Relaxed structures from a DFT study of these cases:
- solid C3H12BN (SMILES [BH3-][N+](C)(C)C); molecular crystal, 1 formula unit per primitive cell
- gaseous C3H12BN (SMILES [BH3-][N+](C)(C)C); 1 formula unit per primitive cell

They can include metastable forms, forms that only their symmetry keeps from distorting, and reference structures, such as a clean host or a free molecule. Many lattices were held, and may come from another functional.

The crystal (C3H12BN), relaxed in rev-vdW-DF2 with the lattice free:
{"group": "R3m", "cell": {"a": 8.937, "c": 5.832}, "sites": [["B", "3a", 0, 0, 0.9206], ["C", "9b", 0.1807, 0.0903, 0.5547], ["H", "9b", 0.0758, 0.1515, 0.9817], ["H", "9b", 0.1796, 0.0898, 0.3659], ["H", "18c", 0.1096, 0.42, 0.2854], ["N", "3a", 0, 0, 0.6433]]}

A free molecule (1 B, 3 C, 12 H and 1 N atoms), relaxed in rev-vdW-DF2:
17
pbc="F F F"
H 0.596 1.625 -1.461
H 1.773 1.397 0.183
H 1.843 0.023 -1.316
H -1.629 -1.316 -0.53
H -1.253 0.005 -1.698
H -0.159 -1.4 -1.571
H -1.713 0.336 1.273
H -0.303 1.432 1.52
H -1.335 1.632 0.078
H -0.214 -1.59 1.447
H 1.235 -1.67 0.376
H 1.174 -0.464 1.691
B 1.167 0.843 -0.718
C -0.826 -0.734 -1.01
C -0.909 0.902 0.776
C 0.576 -1.005 0.948
N -0.023 -0.017 0.014
